Relaxed structures: I4/mcm W2B(001) on F-43m AlP(100)

1 cell of W2B(001) on 2 of AlP(100), with [100] along [001]; the film is strained by −1.4% and −1.4% in the plane and +1.6% along its normal. The learned potential PET-MAD placed the film on the substrate, for up to three pairs of terminations. DFT then relaxed up to 6 Å on each side of the interface, with the rest of the substrate held and the rest of the film rigid, and the same atoms of each slab alone.

The interface (14 Al, 10 B, 14 P and 20 W atoms), relaxed in r2SCAN+rVV10:
58
Lattice="3.8633 3.8633 0 -3.8633 3.8633 0 0 0 43.2" pbc="T T F"
P -1.929 3.616 7.412
P 1.932 4.116 7.412
Al -1.928 5.798 7.439
Al -3.862 3.863 8.82
Al 0 3.86 8.822
P 0.017 1.929 10.212
P -0.017 5.794 10.21
Al -1.929 5.796 11.587
Al 1.932 5.794 11.562
P -1.932 3.863 12.939
P 1.932 3.863 12.939
Al 0 0 14.305
Al 0 3.863 14.305
P 0 1.932 15.671
P 0 5.795 15.671
Al -1.932 1.932 17.037
Al 1.932 1.932 17.037
P -1.932 3.863 18.403
P 1.932 3.863 18.403
Al -3.854 3.866 19.806
Al -0.014 3.871 19.756
P -0.245 1.969 21.128
P 0.22 5.754 21.124
Al 1.912 2.047 21.853
P -2.041 4.222 23.53
Al -0.427 1.899 23.573
P 2.371 3.625 23.579
Al 0.143 5.393 23.554
W 1.618 2.188 25.401
W 0.33 7.37 25.352
W -0.838 3.529 25.519
W 1.653 4.888 25.533
B -0.233 1.584 26.615
B -0.286 5.516 26.647
W 2.995 3.572 27.837
W -2.204 4.869 27.849
W -2.164 2.265 27.869
W 0.382 3.547 27.873
B -0.262 5.489 28.987
B -0.257 1.617 29.139
W 1.712 2.239 30.268
W -3.505 3.517 30.265
W -0.882 3.591 30.272
W 1.636 4.861 30.266
B -0.255 1.622 31.292
B -0.254 5.486 31.598
W -2.147 2.228 32.675
W 0.351 3.516 32.679
W 3.004 3.592 32.677
W -2.223 4.881 32.677
B -0.254 5.484 33.8
B -0.252 1.622 33.919
W 1.685 2.226 35.07
W -3.511 3.551 35.068
W -0.858 3.561 35.07
W 1.675 4.881 35.068
B -0.255 1.623 35.824
B -0.251 5.486 35.816

The strained slab of I4/mcm W2B(001) alone (10 B and 20 W atoms), relaxed in r2SCAN+rVV10:
30
Lattice="3.8633 3.8633 0 -3.8633 3.8633 0 0 0 24" pbc="T T F"
W 1.76 2.199 6.854
W -0.889 3.639 6.854
W 1.536 4.854 6.853
W 0.319 7.278 6.853
B -0.284 1.595 7.726
B -0.284 5.458 8.147
W -2.155 2.195 9.182
W 0.317 3.466 9.181
W 2.979 3.587 9.182
W -2.276 4.858 9.182
B -0.284 5.458 10.255
B -0.284 1.595 10.534
W 1.7 2.211 11.599
W -0.899 3.58 11.599
W 1.595 4.842 11.599
W 0.333 7.338 11.598
B -0.284 1.595 12.62
B -0.283 5.459 12.925
W -2.176 2.201 14.003
W 0.321 3.489 14.006
W 2.974 3.565 14.004
W -2.252 4.854 14.005
B -0.283 5.457 15.127
B -0.281 1.595 15.246
W 1.655 2.199 16.398
W -0.888 3.534 16.397
W 1.646 4.854 16.396
W 0.323 7.387 16.396
B -0.281 5.459 17.143
B -0.284 1.596 17.152

The interface (14 Al, 10 B, 14 P and 20 W atoms), relaxed in r2SCAN+rVV10:
58
Lattice="3.8633 3.8633 0 -3.8633 3.8633 0 0 0 44.8" pbc="T T F"
P -1.93 3.85 7.025
Al -3.37 3.862 8.716
Al -0.495 3.865 8.721
P 0.002 1.931 9.989
P -0.004 5.797 9.991
Al 1.932 1.963 11.372
Al 1.933 5.763 11.367
P -1.931 3.861 12.708
P 1.931 3.864 12.747
Al 0 0 14.089
Al 0 3.863 14.089
P 0 1.932 15.455
P 0 5.795 15.455
Al -1.932 1.932 16.82
Al 1.932 1.932 16.82
P -1.932 3.863 18.186
P 1.932 3.863 18.186
Al 0 0 19.552
Al 0 3.863 19.552
P 0.034 1.933 20.884
P -0.018 5.796 20.936
Al -1.886 1.937 22.219
Al 1.9 1.938 22.328
P -1.973 3.803 23.631
P 1.906 3.938 23.644
Al -0.079 4.115 25.05
Al -0.061 7.419 25.042
P 0.903 2.037 25.928
W -0.949 5.535 27.357
W 1.551 4.057 27.511
W -0.875 2.782 27.555
W -3.486 4.194 27.571
B 1.005 6.059 28.516
B 1.04 2.184 28.813
W 0.404 4.186 29.844
W -0.97 1.591 29.89
W -2.219 4.094 29.895
W -0.863 6.673 29.861
B 1.017 2.221 30.954
B 1.013 6.07 31.213
W -0.868 2.833 32.289
W 1.626 4.092 32.284
W -3.468 4.19 32.28
W -0.965 5.463 32.289
B 1.015 6.073 33.309
B 1.016 2.211 33.614
W -0.953 1.606 34.694
W -2.243 4.104 34.695
W 0.41 4.18 34.693
W -0.877 6.679 34.692
B 1.016 2.208 35.816
B 1.018 6.073 35.935
W -0.908 2.814 37.087
W -3.451 4.149 37.086
W 1.623 4.138 37.085
W -0.918 5.469 37.084
B 1.019 2.21 37.832
B 1.015 6.074 37.841

The interface (14 Al, 10 B, 14 P and 20 W atoms), relaxed in r2SCAN+rVV10:
58
Lattice="3.8633 3.8633 0 -3.8633 3.8633 0 0 0 44.8" pbc="T T F"
P -1.93 3.85 6.941
Al -3.37 3.862 8.632
Al -0.495 3.865 8.637
P 0.002 1.931 9.905
P -0.004 5.797 9.907
Al 1.932 1.963 11.288
Al 1.933 5.763 11.283
P -1.931 3.861 12.624
P 1.931 3.864 12.663
Al 0 0 14.005
Al 0 3.863 14.005
P 0 1.932 15.371
P 0 5.795 15.371
Al -1.932 1.932 16.737
Al 1.932 1.932 16.737
P -1.932 3.863 18.102
P 1.932 3.863 18.102
Al 0 0 19.468
Al 0 3.863 19.468
P -0.001 1.932 20.805
P 0 5.795 20.863
Al -1.888 1.923 22.204
Al 1.887 1.941 22.202
P -1.933 3.864 23.563
P 1.932 3.863 23.571
Al -0.017 4.179 24.908
Al 0.017 7.41 24.911
P -0.012 1.932 25.962
B -0.012 5.793 26.494
W -1.893 2.499 27.538
W 0.569 3.819 27.539
W 3.269 3.904 27.538
W -1.995 5.224 27.539
B -0.013 5.793 28.573
B -0.013 1.929 28.889
W 1.978 2.532 29.899
W -3.266 3.809 29.907
W -0.623 3.913 29.908
W 1.859 5.19 29.899
B -0.013 1.93 30.958
B -0.013 5.792 31.267
W -1.875 2.544 32.317
W 0.605 3.791 32.318
W 3.234 3.932 32.315
W -2.016 5.175 32.315
B -0.014 5.79 33.322
B -0.013 1.927 33.682
W 1.969 2.529 34.732
W -3.275 3.808 34.735
W -0.615 3.91 34.732
W 1.869 5.189 34.733
B -0.012 1.926 35.787
B -0.014 5.79 36.038
W -1.895 2.483 37.112
W 0.546 3.813 37.11
W 3.294 3.906 37.114
W -1.991 5.228 37.112
B -0.014 5.79 37.882

The strained slab of I4/mcm W2B(001) alone (10 B and 20 W atoms), relaxed in r2SCAN+rVV10:
30
Lattice="3.8633 3.8633 0 -3.8633 3.8633 0 0 0 25.6" pbc="T T F"
B -0.017 5.795 7.248
W -1.891 2.505 8.02
W 0.557 3.806 8.021
W 3.273 3.92 8.021
W -2.005 5.221 8.021
B -0.017 5.794 9.104
B -0.017 1.931 9.339
W 1.97 2.531 10.386
W -3.28 3.808 10.385
W -0.616 3.918 10.387
W 1.86 5.195 10.386
B -0.017 1.932 11.452
B -0.017 5.794 11.768
W -1.879 2.546 12.801
W 0.601 3.794 12.802
W 3.23 3.934 12.799
W -2.019 5.178 12.799
B -0.017 5.793 13.806
B -0.016 1.929 14.166
W 1.966 2.532 15.216
W -3.279 3.811 15.219
W -0.618 3.912 15.216
W 1.865 5.191 15.217
B -0.015 1.928 16.271
B -0.017 5.792 16.521
W -1.899 2.485 17.596
W 0.543 3.815 17.594
W 3.29 3.909 17.599
W -1.995 5.23 17.596
B -0.018 5.792 18.366
